Relaxed point defects in SeSBe2 (I-42d)

Each is one defect in a periodic cell, named by the atoms that it adds and removes. Nearby atoms may have rearranged, and its site needn't be the most stable one. Unless it was free, the lattice is the bulk crystal's, which may come from another functional.

P in place of one S atom (Be32PS15Se16, charge +3), loosely relaxed in r2SCAN:
64
Lattice="-10.0309 0 0 0 -10.0309 0 -5.0154 -5.0154 10.0217" pbc="T T T"
S -2.463 -7.532 0.012
S -2.439 -2.52 0.033
Se -4.988 -0.034 0.023
Be -6.378 -6.254 1.222
Be -8.623 -3.782 1.225
Be -3.676 -3.743 1.245
Be -6.299 -1.303 1.242
Be -8.716 -8.797 1.265
Be -3.644 -8.75 1.271
Be -1.315 -6.295 1.271
Be -1.293 -1.207 1.285
Se -5.035 -7.499 2.441
S -7.481 -10.036 2.462
S -2.5 -10.016 2.531
S -7.511 -5.014 2.504
S -2.487 -4.98 2.453
Se -10.011 -2.515 2.488
Se -4.994 -2.517 2.528
Se -10.039 -7.562 2.576
Be -8.462 -11.477 3.454
Be -3.867 -6.052 3.634
Be -6.222 -8.875 3.701
Be -8.78 -6.168 3.736
Be -11.261 -3.864 3.733
Be -3.745 -11.181 3.753
Be -11.5 -8.72 3.811
Be -6.28 -3.836 3.757
Se -2.725 -7.343 4.914
Se -12.474 -12.523 5.011
S -5.019 -10.028 4.974
Se -7.461 -7.517 4.952
S -10.023 -5.019 4.987
S -5.031 -4.957 4.989
Se -7.544 -12.522 5.051
P -10.778 -9.612 5.743
Be -3.99 -8.65 6.147
Be -11.308 -6.223 6.092
Be -6.134 -11.278 6.236
Be -6.128 -6.244 6.244
Be -8.889 -3.8 6.259
Be -3.82 -3.787 6.255
Be -11.162 -11.592 6.47
Be -8.411 -8.591 6.489
S -10.233 -7.899 7.056
Se -12.572 -9.942 7.362
S -5.001 -12.571 7.477
S -5.023 -7.497 7.522
Se -12.503 -5.046 7.511
Se -7.507 -5.03 7.484
S -9.963 -12.646 7.637
Se -7.438 -10.084 7.579
Be -11.281 -13.777 8.804
Be -6.249 -13.706 8.767
Be -8.748 -11.391 8.829
Be -11.309 -8.734 8.785
Be -6.196 -8.68 8.787
Be -13.774 -6.355 8.764
Be -13.894 -11.588 8.852
Be -8.428 -6.079 9.078
S -12.534 -12.576 10.02
Se -14.957 -10.047 9.989
Se -10.027 -10.019 9.99
S -12.499 -7.527 9.993
Se -15.031 -5.015 10.013

P in place of one S atom (Be32PS15Se16, charge +2, atomic moments summing to 1.9 μB), loosely relaxed in r2SCAN:
64
Lattice="-10.0309 0 0 0 -10.0309 0 -5.0154 -5.0154 10.0217" pbc="T T T"
Se -5.01 -5.004 0.005
Be -8.669 -8.782 1.223
Be -3.67 -8.761 1.235
Be -6.353 -6.261 1.248
Be -1.353 -6.264 1.24
Be -8.653 -3.766 1.237
Be -3.662 -3.757 1.248
Be -6.333 -1.263 1.229
Be -1.337 -1.246 1.221
S -7.492 -10.014 2.471
S -2.513 -10.039 2.48
Se -9.999 -7.523 2.496
Se -5.008 -7.515 2.501
S -7.519 -5.008 2.506
S -2.496 -5.013 2.502
Se -10.045 -2.511 2.48
Se -5.01 -2.503 2.505
Be -8.716 -11.223 3.642
Be -11.373 -8.788 3.638
Be -3.767 -11.183 3.749
Be -6.25 -8.869 3.747
Be -3.758 -6.168 3.74
Be -6.259 -3.849 3.738
Be -8.773 -6.158 3.758
Be -11.268 -3.861 3.753
Se -12.521 -12.515 4.992
Se -7.535 -12.512 5.01
P -9.962 -10.059 5.032
S -5.012 -10.022 5.002
Se -12.515 -7.53 5.015
Se -7.521 -7.518 4.995
S -10.025 -5.007 5.007
S -5.009 -5.005 4.997
Be -6.164 -11.272 6.246
Be -3.86 -8.775 6.248
Be -11.181 -6.25 6.255
Be -6.158 -6.249 6.277
Be -8.869 -3.756 6.252
Be -3.854 -3.764 6.275
Be -11.25 -11.33 6.359
Be -8.818 -8.682 6.359
S -10.021 -12.536 7.524
S -5.011 -12.524 7.506
Se -12.551 -9.999 7.531
Se -7.528 -10.04 7.511
S -10.039 -7.486 7.538
S -5.012 -7.517 7.503
Se -12.537 -5.006 7.506
Se -7.519 -5.001 7.506
Be -11.29 -13.708 8.77
Be -6.261 -13.694 8.764
Be -13.791 -11.392 8.772
Be -8.779 -11.373 8.786
Be -11.271 -8.676 8.785
Be -6.253 -8.659 8.769
Be -13.788 -6.354 8.76
Be -8.755 -6.338 8.775
Se -10.026 -15.032 10.016
Se -5.008 -15.037 10.007
S -12.53 -12.527 10.014
S -7.515 -12.533 10.016
Se -15.041 -10.012 10.015
S -12.539 -7.512 10.019
S -7.523 -7.521 10.012

P in place of one S atom (Be64PS31Se32, charge -1), relaxed in r2SCAN:
128
Lattice="0 -10.0309 -10.0217 -10.0309 0 -10.0217 10.0309 0 -10.0217" pbc="T T T"
Be -1.231 -8.897 -26.288
S 5.013 -10.029 -25.052
S 0 -5.016 -25.052
P -0.001 -10.029 -25.049
Be -3.836 -8.775 -23.801
Be 1.136 -8.795 -23.823
Be -1.163 -6.286 -23.802
Se 2.52 -10.025 -22.538
S 0.003 -7.508 -22.531
Be -6.268 -8.681 -21.294
Be -1.255 -8.685 -21.313
Be 3.759 -8.697 -21.299
Be -3.761 -6.361 -21.298
Be 1.245 -6.361 -21.297
Be -1.258 -3.673 -21.296
Se -5.016 -10.028 -20.043
S -2.509 -7.523 -20.041
S 2.508 -7.522 -20.039
Se -0.003 -5.016 -20.042
Se 0 -0.001 -20.041
Be -8.685 -8.775 -18.777
Be -3.673 -8.774 -18.794
Be 1.343 -8.779 -18.796
Be 6.362 -8.788 -18.792
Be -6.36 -6.267 -18.793
Be -1.349 -6.267 -18.794
Be 3.67 -6.271 -18.787
Be -3.67 -3.763 -18.794
Be 1.333 -3.76 -18.788
Be -1.346 -1.255 -18.775
S 7.508 -10.028 -17.551
S -2.508 -10.029 -17.536
Se -5.015 -7.52 -17.54
Se -0.001 -7.522 -17.538
Se 5.016 -7.524 -17.534
S -2.509 -5.015 -17.537
S 2.507 -5.016 -17.535
Se 0.004 -2.517 -17.547
Be -6.284 -8.866 -16.288
Be -1.254 -8.865 -16.287
Be 3.766 -8.869 -16.285
Be -8.775 -6.193 -16.286
Be -3.765 -6.175 -16.291
Be 1.252 -6.174 -16.284
Be 6.273 -6.18 -16.272
Be -6.265 -3.854 -16.292
Be -1.255 -3.836 -16.288
Be 3.759 -3.849 -16.273
Be -3.746 -1.164 -16.286
Be 1.231 -1.133 -16.264
S 0 -10.03 -15.03
Se -7.51 -7.512 -15.027
Se -2.509 -7.522 -15.034
Se 2.509 -7.522 -15.03
Se 7.514 -7.513 -15.036
S -5.015 -5.014 -15.033
S 0 -5.012 -15.03
S 5.015 -5.014 -15.028
Se -2.52 -2.519 -15.026
Se 2.516 -2.518 -15.036
Se 7.522 -2.509 -15.029
S -5.014 0 -15.031
Be -3.856 -8.777 -13.782
Be 1.165 -8.774 -13.78
Be -6.18 -6.272 -13.793
Be -1.161 -6.266 -13.783
Be 3.856 -6.267 -13.777
Be -8.869 -3.764 -13.782
Be -3.851 -3.757 -13.792
Be 6.176 -3.764 -13.776
Be 1.163 -3.744 -13.779
Be -6.174 -1.253 -13.783
Be 3.836 -1.256 -13.781
Be -1.136 -1.235 -13.803
Se 2.509 -10.028 -12.527
S -5.014 -7.522 -12.525
S 0.001 -7.523 -12.525
S 5.015 -7.522 -12.524
Se -7.523 -5.013 -12.527
Se -2.506 -5.016 -12.527
Se 2.511 -5.014 -12.525
Se 7.522 -5.016 -12.524
S -5.018 -2.507 -12.524
S -0.004 -2.521 -12.509
S 5.016 -2.507 -12.524
S 10.029 -2.507 -12.525
Se -2.518 -0.004 -12.516
Be -1.253 -8.688 -11.271
Be -3.758 -6.361 -11.278
Be 1.259 -6.356 -11.275
Be -6.273 -3.669 -11.276
Be -1.244 -3.669 -11.274
Be 3.761 -3.669 -11.275
Be -8.777 -1.342 -11.272
Be -3.758 -1.332 -11.279
Be 1.257 -1.345 -11.293
Be 6.269 -1.348 -11.274
S -2.508 -7.521 -10.021
S 2.507 -7.521 -10.021
Se -5.016 -5.016 -10.02
Se 0.003 -5.015 -10.02
Se 5.016 -5.016 -10.022
S -7.524 -2.506 -10.02
S -2.508 -2.506 -10.017
S 2.509 -2.506 -10.019
S 7.523 -2.508 -10.02
Se 0 -0.001 -10.023
Se 5.016 -0.003 -10.021
Be -1.332 -6.271 -8.765
Be -3.669 -3.759 -8.767
Be 1.349 -3.763 -8.774
Be -1.342 -1.251 -8.773
Be 3.674 -1.256 -8.771
Be -6.362 -1.241 -8.768
Se -0.002 -7.511 -7.524
S -2.508 -5.013 -7.514
S 2.509 -5.014 -7.516
Se -5.014 -2.506 -7.513
Se 0.003 -2.507 -7.516
Se 5.017 -2.509 -7.518
S -7.51 -0.001 -7.529
S 2.507 -0.001 -7.514
Be -1.251 -3.855 -6.264
Be -3.766 -1.16 -6.262
Be 1.255 -1.164 -6.265
Se 2.509 -2.509 -5.012
Be -1.165 -1.255 -3.759
Se -2.507 -0.001 -2.504

P in place of one S atom (Be64PS31Se32, charge +1), relaxed in r2SCAN:
128
Lattice="0 -10.0309 -10.0217 -10.0309 0 -10.0217 10.0309 0 -10.0217" pbc="T T T"
Be -1.369 -8.856 -26.334
P 0.129 -9.828 -25.243
Se 2.483 -7.563 -25.074
Be -3.877 -8.754 -23.829
Be -1.172 -6.263 -23.802
Be 1.121 -8.799 -23.682
Se -2.501 -9.987 -22.551
S -0.01 -7.495 -22.514
S 5.016 -7.527 -22.548
Be -6.269 -8.688 -21.309
Be -1.237 -8.664 -21.257
Be 3.764 -8.684 -21.283
Be -3.762 -6.357 -21.296
Be 1.255 -6.346 -21.277
Be -1.257 -3.67 -21.3
Se -5.002 -10.028 -20.057
Se 0.001 -10.028 -20.029
S -2.511 -7.516 -20.032
S 2.509 -7.517 -20.042
Se -5.018 -5.016 -20.038
Se -0.004 -5.011 -20.043
Be -8.676 -8.794 -18.813
Be -3.663 -8.783 -18.789
Be 1.352 -8.768 -18.784
Be 6.333 -8.771 -18.815
Be -6.361 -6.273 -18.791
Be -1.338 -6.265 -18.785
Be 3.668 -6.265 -18.794
Be -3.669 -3.761 -18.791
Be 1.35 -3.769 -18.807
Be -1.346 -1.255 -18.804
S 7.487 -10.028 -17.578
Se 0.006 -2.518 -17.566
S 2.506 -10.03 -17.536
Se -10.018 -7.524 -17.543
Se -5.014 -7.524 -17.539
Se 0 -7.524 -17.535
Se 5.01 -7.515 -17.546
S -7.525 -5.023 -17.528
S -2.507 -5.011 -17.53
S 2.51 -5.011 -17.545
Se -5.017 -2.51 -17.531
Be -6.255 -8.894 -16.3
Be -1.25 -8.87 -16.286
Be 3.754 -8.856 -16.297
Be -8.793 -6.171 -16.277
Be -3.753 -6.187 -16.287
Be 1.264 -6.183 -16.297
Be 6.243 -6.16 -16.29
Be -1.216 -3.868 -16.307
Be 3.763 -3.856 -16.291
Be -6.277 -3.848 -16.282
Be 1.281 -1.189 -16.328
Be -3.784 -1.134 -16.303
Se -2.469 -2.475 -15.068
S 5.008 -10.022 -15.038
Se -2.507 -7.524 -15.033
Se 2.507 -7.522 -15.032
Se 7.492 -7.49 -15.04
S -5.019 -5.021 -15.037
S 0.007 -5.021 -15.037
S 5.007 -5.005 -15.032
S 10.025 -5.015 -15.028
Se 2.515 -2.513 -15.041
Se 7.521 -2.511 -15.033
S 5.015 -0.005 -15.031
Be -3.849 -8.781 -13.783
Be 1.163 -8.779 -13.787
Be -1.155 -6.28 -13.792
Be 3.851 -6.266 -13.789
Be -8.872 -3.757 -13.782
Be -3.863 -3.777 -13.762
Be 1.181 -3.778 -13.806
Be 6.173 -3.759 -13.781
Be 3.853 -1.262 -13.786
Be -6.187 -1.248 -13.791
Be -6.181 -6.277 -13.746
Be -1.336 -1.429 -13.555
Se 2.511 -10.029 -12.532
S 0 -7.524 -12.531
S 5.014 -7.518 -12.528
Se -7.523 -5.017 -12.532
Se -2.5 -5.014 -12.535
Se 2.504 -5.016 -12.527
Se 7.517 -5.015 -12.525
S -5.004 -2.502 -12.54
S 0.028 -2.52 -12.509
S 5.01 -2.508 -12.522
Se 2.521 -0.006 -12.503
Be -1.255 -8.689 -11.284
Be -3.768 -6.361 -11.276
Be 1.256 -6.37 -11.285
Be -6.268 -3.675 -11.279
Be 3.76 -3.672 -11.274
Be -3.771 -1.359 -11.263
Be -8.775 -1.347 -11.287
Be 6.269 -1.345 -11.278
Be -1.269 -3.698 -11.246
Be 1.267 -1.33 -11.239
S -2.513 -7.522 -10.031
S 2.512 -7.523 -10.026
Se -5.013 -5.013 -10.032
Se 0.007 -5.034 -10.009
S -7.518 -2.51 -10.037
S -2.505 -2.506 -10.024
S 2.507 -2.513 -10.009
S 7.518 -2.511 -10.022
Se 5.008 -0.003 -10.026
Be -1.384 -6.271 -8.772
Be -3.678 -3.765 -8.769
Be 1.341 -3.761 -8.758
Be -6.341 -1.277 -8.793
Be -1.344 -1.252 -8.759
Be 3.67 -1.248 -8.765
S -7.488 -0.005 -7.556
S -2.513 -5.012 -7.517
Se -5.011 -2.51 -7.521
Se -0.001 -2.507 -7.514
S -2.508 -0.002 -7.513
Be -1.257 -3.849 -6.265
Be -3.759 -1.168 -6.264
Be 1.251 -1.159 -6.263
Se 2.507 -2.507 -5.011
S -0.002 -0.001 -5.01
Be -1.165 -1.256 -3.762
S -0.002 -2.509 -2.507
Se -2.51 -0.001 -2.507
Se 0.001 -0.003 -0.007

P in place of one S atom (Be64PS31Se32, atomic moments summing to 0.6 μB), relaxed in r2SCAN:
128
Lattice="0 -10.0309 -10.0217 -10.0309 0 -10.0217 10.0309 0 -10.0217" pbc="T T T"
Be -1.279 -8.859 -26.341
P 0.004 -10.027 -25.157
Se 2.464 -7.569 -25.06
Be -3.849 -8.762 -23.812
Be -1.174 -6.278 -23.812
Be 1.135 -8.809 -23.7
S 5.009 -7.527 -22.556
Se -2.515 -10.012 -22.529
S -0.015 -7.516 -22.524
Be -6.268 -8.684 -21.3
Be -1.261 -8.679 -21.271
Be 3.765 -8.69 -21.291
Be -3.762 -6.359 -21.296
Be 1.253 -6.357 -21.289
Be -1.256 -3.673 -21.302
Se -5.011 -10.029 -20.048
S -2.514 -7.517 -20.028
S 2.509 -7.523 -20.044
Se -5.015 -5.017 -20.038
Se -0.003 -5.018 -20.045
Be -8.685 -8.779 -18.799
Be -3.674 -8.78 -18.787
Be 1.347 -8.777 -18.79
Be 6.353 -8.775 -18.809
Be -6.362 -6.271 -18.79
Be -1.343 -6.265 -18.785
Be 3.673 -6.268 -18.794
Be -3.668 -3.761 -18.792
Be 1.35 -3.768 -18.806
Be -1.345 -1.253 -18.797
S 7.502 -10.025 -17.571
Se 0.008 -2.524 -17.566
S 2.509 -10.03 -17.535
Se -5.018 -7.523 -17.532
Se 0.003 -7.523 -17.537
Se 5.015 -7.521 -17.545
S -7.525 -5.021 -17.529
S -2.507 -5.01 -17.529
S 2.51 -5.017 -17.543
Se -5.01 -2.508 -17.531
Be -6.276 -8.887 -16.296
Be -1.252 -8.868 -16.288
Be 3.765 -8.864 -16.29
Be -8.795 -6.189 -16.292
Be -3.759 -6.18 -16.287
Be 1.258 -6.176 -16.289
Be 6.264 -6.173 -16.286
Be -6.27 -3.852 -16.288
Be 3.768 -3.858 -16.287
Be -1.234 -3.843 -16.295
Be 1.279 -1.175 -16.319
Be -3.754 -1.145 -16.296
S 5.02 -10.025 -15.034
Se -2.506 -7.524 -15.033
Se 2.51 -7.522 -15.034
Se 7.508 -7.509 -15.046
S -5.015 -5.015 -15.032
S 0.006 -5.011 -15.033
S 5.016 -5.015 -15.033
S 10.026 -5.02 -15.033
Se -2.463 -2.463 -15.04
Se 2.522 -2.523 -15.046
Se 7.522 -2.511 -15.034
S 5.012 -0.005 -15.033
Be -3.854 -8.781 -13.788
Be 1.165 -8.775 -13.784
Be -6.191 -6.282 -13.778
Be -1.158 -6.268 -13.788
Be 3.855 -6.268 -13.784
Be -8.872 -3.764 -13.787
Be -3.839 -3.75 -13.777
Be 1.176 -3.755 -13.789
Be 6.177 -3.764 -13.782
Be -6.176 -1.251 -13.789
Be 3.85 -1.269 -13.791
Be -1.138 -1.225 -13.679
Se 2.512 -10.03 -12.533
S 0.001 -7.521 -12.531
S 5.016 -7.52 -12.525
Se -7.526 -5.022 -12.535
Se -2.503 -5.009 -12.535
Se 2.512 -5.014 -12.527
Se 7.522 -5.018 -12.527
S -5.009 -2.504 -12.534
S 0.017 -2.513 -12.503
S 5.015 -2.511 -12.525
Se 2.518 -0.018 -12.507
Be -1.254 -8.687 -11.282
Be -3.762 -6.359 -11.286
Be 1.257 -6.359 -11.281
Be -6.267 -3.673 -11.285
Be -1.251 -3.674 -11.267
Be 3.763 -3.672 -11.272
Be -8.775 -1.344 -11.284
Be -3.764 -1.342 -11.27
Be 6.27 -1.347 -11.28
Be 1.264 -1.351 -11.25
S -2.512 -7.519 -10.034
S 2.509 -7.519 -10.025
Se -5.015 -5.016 -10.033
Se 0.003 -5.014 -10.024
S -7.518 -2.51 -10.035
S -2.508 -2.507 -10.023
S 2.514 -2.514 -10.005
S 7.522 -2.511 -10.025
Se 0 -0.001 -10.012
Se 5.012 -0.003 -10.026
Be -1.349 -6.264 -8.782
Be -3.672 -3.763 -8.774
Be 1.344 -3.767 -8.764
Be -6.352 -1.257 -8.786
Be -1.346 -1.255 -8.767
Be 3.675 -1.252 -8.764
Se -0.006 -7.508 -7.543
S -2.51 -5.013 -7.522
Se -5.012 -2.51 -7.523
Se 0 -2.508 -7.515
S -7.502 -0.005 -7.55
S -2.509 -0.001 -7.513
Be -1.256 -3.855 -6.268
Be -3.764 -1.168 -6.266
Be 1.254 -1.163 -6.265
Se 2.507 -2.509 -5.011
S 0 0.001 -5.01
Be -1.164 -1.257 -3.764
S -0.001 -2.51 -2.509
Se -2.509 -0.001 -2.511
Se 0 -0.001 -0.008
